Relaxed structures from a DFT study of Mo on Al's site in a stack of amorphous Al2O3 between Mo(110) electrodes with 6.2 more O per nm²

They can include metastable forms and reference structures, such as a clean host or a free molecule. Learned potentials proposed many of the starting structures, and made any amorphous part.

A periodic cell (Al66Mo80O113), relaxed in r2SCAN:
259
Lattice="10.3305 0 0 -0.961 10.8722 0 -0.2995 -0.2662 28.168" pbc="T T T"
Mo 1.649 2.401 0.016
Mo 9.411 2.919 0.034
Mo 6.549 3.786 0.046
Mo 8.828 5.78 0.033
Mo 1.001 7.75 0.002
Mo 6.921 1.067 0.126
Mo 4.29 1.628 0.1
Mo 1.097 5.224 0.111
Mo 3.453 9.869 0.07
Mo 0.851 10.554 0.112
Mo 3.601 7.192 0.192
Mo -0.423 9.507 2.138
Mo 7.299 10.111 2.146
Mo 2.97 0.652 2.231
Mo 7.98 1.96 2.23
Mo 2.715 3.372 2.173
Mo 7.727 4.729 2.205
Mo 2.465 6.087 2.23
Mo -0.187 6.819 2.237
Mo 7.491 7.465 2.186
Mo 4.876 8.113 2.208
Mo 0.32 1.335 2.264
Mo 5.347 2.663 2.262
Mo 0.041 4.016 2.259
Mo 5.101 5.391 2.259
Mo 2.185 8.816 2.294
Mo 4.654 10.771 2.261
Mo 9.441 0.298 4.443
Mo 6.315 6.431 4.435
Mo 1.024 7.803 4.425
Mo 8.702 8.477 4.443
Mo 6.835 0.976 4.485
Mo 4.16 1.655 4.473
Mo 1.516 2.344 4.47
Mo 9.199 3.039 4.474
Mo 6.567 3.678 4.469
Mo 3.922 4.384 4.452
Mo 1.27 5.085 4.455
Mo 8.952 5.75 4.476
Mo 3.679 7.113 4.473
Mo 6.085 9.154 4.481
Mo 3.452 9.813 4.478
Mo 0.779 10.501 4.473
Mo 5.097 5.362 6.637
Mo 2.998 0.616 6.718
Mo 0.311 1.311 6.727
Mo 7.998 1.954 6.724
Mo 5.389 2.638 6.681
Mo 2.694 3.346 6.666
Mo 0.052 4.02 6.714
Mo 7.742 4.709 6.679
Mo 2.464 6.035 6.653
Mo -0.197 6.762 6.69
Mo 7.508 7.446 6.659
Mo 2.261 8.776 6.693
Mo -0.384 9.489 6.682
Mo 4.888 8.064 6.752
Mo 7.288 10.128 6.779
Mo 4.687 10.773 6.793
Mo 4.155 1.583 8.831
Mo 3.934 4.271 8.825
Mo 8.894 5.869 8.794
Mo 6.257 6.196 8.807
Mo 1.555 2.245 8.874
Mo 9.191 3.083 8.889
Mo 6.611 3.59 8.879
Mo 1.262 5.1 8.905
Mo 1.202 7.652 8.861
Mo 9.044 8.531 8.909
Mo 9.5 0.333 9.041
Mo 3.661 7.098 8.994
Mo 6.324 8.948 8.973
Mo 3.532 9.661 8.961
Mo 0.925 10.344 8.969
Mo 6.839 1.014 9.158
O -0.407 4.644 10.054
O 7.458 7.465 10.066
O 5.011 0.344 10.234
O 2.62 1.093 10.203
O 2.288 3.817 10.22
O 4.543 5.723 10.239
O -0.041 2.01 10.294
O -0.684 10.005 10.348
O 6.892 10.465 10.332
O 4.577 8.488 10.44
O 6.526 4.312 10.92
Al 0.159 6.681 11.352
Al 3.705 0.404 11.594
O 7.142 1.593 11.599
Al 2.717 3.285 11.816
Al 5.245 5.204 11.818
Al 7.541 7.308 11.84
Al 8.047 0.154 12.043
O 3.987 2.104 12.14
Al -0.111 2.217 12.082
Al 7.285 3.223 12.065
O 8.878 6.223 12.059
O 0.426 8.254 12.117
Al -0.467 9.884 12.246
O 5.87 6.829 12.294
O 7.958 8.951 12.331
O 9.752 0.569 12.426
Al 4.577 8.197 12.352
O 1.287 10.523 12.36
O 8.987 3.438 12.507
O 3.63 4.654 12.594
O 0.859 5.566 12.603
O 3.022 7.362 12.616
O 3.696 9.957 12.59
Al 1.966 8.89 12.809
O 1.388 2.792 12.877
O 6.029 3.891 13.298
Al 9.555 4.964 13.323
Al 2.444 5.845 13.335
Al 4.675 2.681 13.66
O 6.536 10.563 13.695
O 4.988 8.587 14.141
Al 7.805 9.368 14.068
Al 4.741 10.459 14.104
O -0.793 9.648 14.222
O 5.578 1.375 14.305
O 8.128 5.415 14.365
O 1.758 8.626 14.522
Al 1.718 3.268 14.736
O 0.053 4.135 14.771
O 3.362 2.538 14.853
Al 6.751 4.381 14.905
O 2.225 5.152 14.966
O 7.391 7.983 15.031
O 7.973 3.107 15.413
O -0.206 6.986 15.396
Al 0.166 8.759 15.41
O 5.89 5.885 15.649
Al 8.385 6.634 15.573
Al 5.607 7.745 15.624
O 3.667 10.503 15.587
Al 2.829 9.029 15.862
Al 4.667 1.505 15.962
O 5.548 3.416 16.079
Al 0.791 5.63 16.08
O 0.952 2.369 16.201
Al 9.593 3.216 16.226
O 3.898 7.73 16.351
O 1.348 9.32 16.768
Al 7.1 2.665 16.898
O 6.314 9.131 16.995
O 9.181 9.161 16.973
O 6.159 1.156 17.073
O -0.446 4.756 17.133
Al 5.567 4.981 17.224
O 8.09 6.682 17.303
O 1.705 6.438 17.42
O 3.471 1.408 17.458
Al 1.732 1.744 17.643
O 8.758 2.16 17.565
Al 7.766 8.377 17.671
O 7.112 4.26 17.797
Al 3.56 6.716 17.765
O 3.846 4.837 17.894
Al 5.687 10.525 17.882
Al 0.183 9.605 17.981
O 5.415 6.648 18.117
Al 8.674 5.277 18.476
O 1.153 0.355 18.6
O 4.183 9.936 18.575
Al 4.159 0.516 18.834
O 1.671 3.003 18.918
Al 1.123 6.858 19.056
Al 2.959 4.181 19.236
O 7.557 0.34 19.28
Al 8.473 1.96 19.3
O 2.947 7.601 19.264
O 0.315 8.619 19.424
O -0.533 6.42 19.472
O 7.559 8.225 19.474
Al 6.263 6.878 19.626
O 9.261 3.816 19.69
O 7.458 5.673 19.904
O 2.186 10.368 19.89
O 5.112 1.365 19.97
O 2.035 5.5 20.021
Al 3.39 9.114 20.138
Al 0.432 3.059 20.179
O 9.951 1.441 20.312
O 7.162 2.752 20.273
Al 1.496 -0.191 20.431
Al 9.161 7.916 20.378
O 3.8 3.522 20.64
Al 6.481 0.397 20.781
O 4.914 6.644 20.75
Al 7.744 4.309 20.925
Al 5.459 2.81 21.028
Al 3.144 6.554 20.969
O 4.756 9.646 21.15
O -0.874 9.796 21.27
O 2.593 8.1 21.678
Al 9.503 0.479 21.825
O 1.952 0.762 21.814
O 1.102 3.53 21.787
O 6.109 4.389 21.861
O 6.917 10.566 21.926
O 6.04 1.533 22.2
Al 2.888 3.785 22.197
O 9.064 7.524 22.177
O 8.873 4.7 22.278
O 3.437 5.478 22.413
Al 5.311 5.911 22.415
O 8.921 2.098 22.458
Al 5.869 9.191 22.456
O 6.263 7.483 22.669
Al -0.361 3.452 22.823
Al -1.006 9.135 23.131
Al 2.969 0.859 23.195
Al 7.38 1.916 23.227
O 3.646 2.551 23.207
Al 8.92 6.128 23.28
Al 2.2 8.524 23.341
O -0.142 0.102 23.482
O 2.827 10.16 23.665
O 0.5 8.549 23.874
O 5.34 9.208 24.167
O 7.116 3.287 24.308
O 0.029 5.769 24.285
O 5.151 5.896 24.319
O 7.916 8.964 24.333
O 0.142 3.008 24.409
O 7.606 6.12 24.435
Al 6.589 7.665 24.549
O 7.372 0.826 24.611
O 2.508 7.283 24.602
Al 0.467 1.241 24.74
O 2.196 1.285 24.754
O 2.563 4.302 24.866
Al 6.455 4.782 25.047
Al 3.494 5.841 25.036
Al 4.123 10.252 24.952
Al 3.535 2.644 25.15
Al 0.69 7.244 25.208
Al 7.521 10.484 25.24
O 4.84 1.115 25.311
Al 0.823 4.432 25.356
Al 6.298 2.132 25.485
O 5.113 3.554 25.69
O 9.89 0.419 25.996
O 1.189 5.949 26.461
O 6.582 7.704 26.451
O -0.35 8.069 26.474
O 4.136 9.43 26.503
O 7.029 4.952 26.81
O 4.067 5.859 26.755
O 0.366 3.447 26.857
O 6.768 10.372 26.912
O 7.295 2.276 26.952
O 2.987 2.603 26.957
Mo 8.39 7.886 27.892
Mo 5.883 6.326 27.964
Mo 5.684 8.891 27.978
Mo 9.388 0.221 28.077
Mo 3.849 4.2 28.14
